Relaxed surfaces of La3Pt4In7 (C2/m)

Miller indices refer to the conventional cell with roughly a = 16.7 Å, b = 4.6 Å, c = 10.1 Å, beta = 123.3°. A slab's termination, or an adsorbate's site, needn't be the most stable one. Unless it was free, the lattice is the bulk crystal's, which may come from another functional.

A (112) slab (21 In, 9 La and 12 Pt atoms), relaxed in RPBE:
42
Lattice="8.8487 0 0 3.1446 13.5239 0 0 0 22.8373" pbc="T T F"
In 2.136 2.457 7.707
In 8.546 7.185 8.025
Pt 1.419 5.044 8.184
In 6.21 9.351 8.307
In 9.173 10.381 8.395
La 6.567 12.898 8.381
In 3.459 11.37 8.461
In 6.775 0.105 8.559
Pt 5.917 6.585 8.615
La 2.987 7.889 8.791
La 7.752 3.631 8.938
In 4.115 4.635 9.128
Pt 0.614 0.569 9.203
Pt 4.682 1.939 9.197
Pt 9.387 8.465 10.701
In 9.912 5.71 10.771
Pt 4.653 9.778 10.856
In 7.365 10.418 11.1
La 2.265 2.459 11.177
In 4.971 12.566 11.333
In 4.886 0.05 11.419
La 6.458 6.812 11.419
In 7.945 1.058 11.504
In 5.552 3.205 11.737
La 10.652 11.164 11.66
Pt 8.264 3.846 11.981
Pt 3.53 5.159 12.137
In 3.005 7.914 12.066
Pt 8.235 11.684 13.641
Pt 3.454 13.055 13.634
In 8.802 8.989 13.709
La 5.165 9.993 13.899
La 9.93 5.735 14.046
Pt 6.999 7.038 14.223
In 6.142 13.519 14.278
In 0.609 2.253 14.376
In 3.744 3.243 14.442
La 6.35 0.725 14.456
In 6.707 4.272 14.531
Pt 2.649 8.579 14.653
In 4.37 6.438 14.812
In 10.781 11.167 15.13

A (112) slab with H added as an adsorbate (1 H, 21 In, 9 La and 12 Pt atoms), relaxed in RPBE with the first 23 atoms held:
43
Lattice="8.8487 0 0 3.1446 13.5239 0 0 0 22.8373" pbc="T T F"
In 2.136 2.457 6.457
In 8.546 7.185 6.775
Pt 1.419 5.044 6.934
In 6.21 9.351 7.057
In 9.173 10.381 7.145
La 6.567 12.898 7.131
In 3.459 11.37 7.211
In 6.775 0.105 7.309
Pt 5.917 6.585 7.365
La 2.987 7.889 7.541
La 7.752 3.631 7.688
Pt 4.682 1.939 7.947
In 4.115 4.635 7.878
Pt 0.614 0.569 7.953
In 9.912 5.71 9.521
Pt 9.387 8.465 9.451
Pt 4.653 9.778 9.606
La 2.265 2.459 9.927
In 7.365 10.418 9.85
In 4.971 12.566 10.083
In 4.886 0.05 10.169
La 6.458 6.812 10.169
In 7.945 1.058 10.254
La 10.653 11.185 10.378
In 5.556 3.225 10.498
Pt 8.275 3.846 10.747
Pt 3.528 5.174 10.848
In 2.968 7.958 10.87
In 8.921 8.935 12.447
Pt 8.249 11.639 12.379
Pt 3.477 13.096 12.382
La 5.275 9.979 12.674
La 9.924 5.695 12.799
Pt 7.015 7.055 12.956
In 6.166 13.505 13.03
In 0.636 2.269 13.142
La 6.358 0.779 13.174
In 3.743 3.23 13.184
In 6.725 4.275 13.322
In 4.384 6.387 13.43
Pt 2.747 8.649 13.543
In 10.782 11.246 13.805
H 3.624 9.099 14.856

A (112) slab with H added as an adsorbate (1 H, 21 In, 9 La and 12 Pt atoms), relaxed in RPBE with the first 23 atoms held:
43
Lattice="8.8487 0 0 3.1446 13.5239 0 0 0 22.8373" pbc="T T F"
In 2.136 2.457 6.457
In 8.546 7.185 6.775
Pt 1.419 5.044 6.934
In 6.21 9.351 7.057
In 9.173 10.381 7.145
La 6.567 12.898 7.131
In 3.459 11.37 7.211
In 6.775 0.105 7.309
Pt 5.917 6.585 7.365
La 2.987 7.889 7.541
La 7.752 3.631 7.688
Pt 4.682 1.939 7.947
In 4.115 4.635 7.878
Pt 0.614 0.569 7.953
In 9.912 5.71 9.521
Pt 9.387 8.465 9.451
Pt 4.653 9.778 9.606
La 2.265 2.459 9.927
In 7.365 10.418 9.85
In 4.971 12.566 10.083
In 4.886 0.05 10.169
La 6.458 6.812 10.169
In 7.945 1.058 10.254
In 5.554 3.194 10.486
La 10.662 11.155 10.468
Pt 8.254 3.853 10.705
In 3.001 7.903 10.828
Pt 3.536 5.139 10.878
Pt 8.145 11.68 12.311
Pt 3.436 13.081 12.366
In 8.811 9.032 12.551
La 5.192 9.968 12.652
La 9.896 5.755 12.78
Pt 6.996 7.05 12.978
In 6.104 13.521 13.045
In 0.578 2.279 13.088
In 3.732 3.247 13.199
In 6.695 4.251 13.295
La 6.361 0.574 13.371
Pt 2.648 8.605 13.423
In 4.353 6.435 13.524
In 10.981 11.206 14.005
H 10.007 12.427 15.066
